Relaxed point defects in CoGe (P-62m)

Each is one defect in a periodic cell, named by the atoms that it adds and removes. Nearby atoms may have rearranged, and its site needn't be the most stable one. Unless it was free, the lattice is the bulk crystal's, which may come from another functional.

As in place of one Co atom (AsCo26Ge27), relaxed in r2SCAN:
54
Lattice="7.4228 -4.2856 -3.8197 0 8.5711 -3.8197 7.4228 4.2856 3.8197" pbc="T T T"
Ge 7.428 1.441 -5.717
Ge 4.928 5.735 -5.718
Ge 9.915 5.849 -5.607
Co 9.739 4.274 -3.859
Ge 9.886 -0.055 -3.793
Co 7.28 -0.02 -3.829
Co 8.759 1.957 -3.757
Co 6.293 2.302 -3.818
Co 11.253 2.284 -3.76
Co 4.759 4.309 -3.815
Ge 7.424 4.309 -3.824
Ge 12.385 4.287 -3.781
Co 6.251 6.338 -3.823
Co 11.219 6.294 -3.751
Co 1.299 6.445 -3.823
Co 8.725 6.538 -3.753
Co 13.655 6.547 -3.829
Co 3.782 6.711 -3.815
As 2.387 8.578 -3.81
Ge 9.873 8.57 -3.817
Co 12.162 8.572 -3.817
Ge 14.599 8.561 -3.82
Ge 2.496 1.591 -2.031
Ge 7.432 -1.443 -1.911
Ge 7.404 1.413 -1.921
Ge 12.397 1.402 -1.92
Ge 4.958 2.859 -1.913
Ge 9.901 2.893 -1.914
Ge 4.956 5.72 -1.904
Ge 9.9 5.682 -1.899
Ge 7.403 7.165 -1.897
Ge 12.394 7.174 -1.896
Ge 7.432 10.014 -1.907
Ge 2.496 6.982 -1.785
Co 8.732 2.028 -0.063
Co 11.227 2.283 -0.061
Co 11.252 6.294 -0.054
Co 8.76 6.621 -0.06
Ge 5.163 0.003 -0.004
Co 7.403 0.001 0
Co 3.792 1.868 -0.009
Co 13.671 2.011 0.008
Co 1.313 2.15 0.004
Co 6.258 2.24 0.008
Co 4.767 4.27 -0.002
Ge 7.423 4.27 0.008
Co 9.736 4.301 0.045
Ge 12.385 4.29 -0.032
Co 6.293 6.28 0.001
Co 7.284 8.596 0.015
Ge 9.879 8.637 -0.024
Ge 9.913 2.734 1.791
Ge 4.926 2.841 1.9
Ge 7.432 7.135 1.903

As in place of one Ge atom (AsCo27Ge26), relaxed in r2SCAN:
54
Lattice="7.4228 -4.2856 -3.8197 0 8.5711 -3.8197 7.4228 4.2856 3.8197" pbc="T T T"
Ge 7.427 1.414 -5.721
Ge 4.907 5.693 -5.728
Ge 9.945 5.689 -5.728
Co 6.278 6.288 -3.852
Co 8.745 6.578 -3.852
Co 6.28 -2.284 -3.783
Co 8.744 -1.99 -3.784
Ge 4.935 0.016 -3.815
Co 7.258 -0.003 -3.785
Co 3.78 2.021 -3.817
Co 8.743 2.001 -3.818
Co 6.258 2.272 -3.82
Ge 2.474 4.283 -3.814
Co 4.796 4.289 -3.816
Ge 7.424 4.271 -3.827
Co 9.737 4.288 -3.819
Co 1.32 6.293 -3.816
Co 11.217 6.295 -3.816
Co 3.798 6.574 -3.819
Ge 0.002 8.552 -3.812
As 7.427 -1.425 -1.908
Ge 2.464 1.44 -1.901
Ge 12.392 1.44 -1.901
Ge 7.43 1.482 -1.909
Ge 4.947 2.867 -1.908
Ge 9.909 2.865 -1.909
Ge 4.965 5.726 -1.915
Ge 9.887 5.722 -1.915
Ge 2.48 7.137 -1.908
Ge 7.427 7.145 -1.923
Ge 12.373 7.136 -1.908
Ge 7.43 9.988 -1.915
Co 2.315 0.007 0.001
Ge 4.94 0.014 -0.005
Co 7.26 -0.001 -0.031
Ge 9.919 0.008 -0.006
Co 12.232 -0.002 -0.002
Co 3.792 2.024 0
Co 8.747 2.003 0
Co 6.269 2.281 0.003
Co 11.224 2.285 0
Ge 2.5 4.296 0.005
Co 4.814 4.295 0.003
Ge 7.426 4.294 0.005
Co 9.743 4.289 0.004
Co 6.269 6.304 0.001
Co 3.797 6.568 0.004
Co 8.735 6.561 0.001
Ge 4.96 8.573 0.005
Co 7.279 8.569 0.001
Co 6.265 10.834 0.003
Ge 4.963 2.861 1.911
Ge 9.894 2.863 1.912
Ge 7.427 7.145 1.925
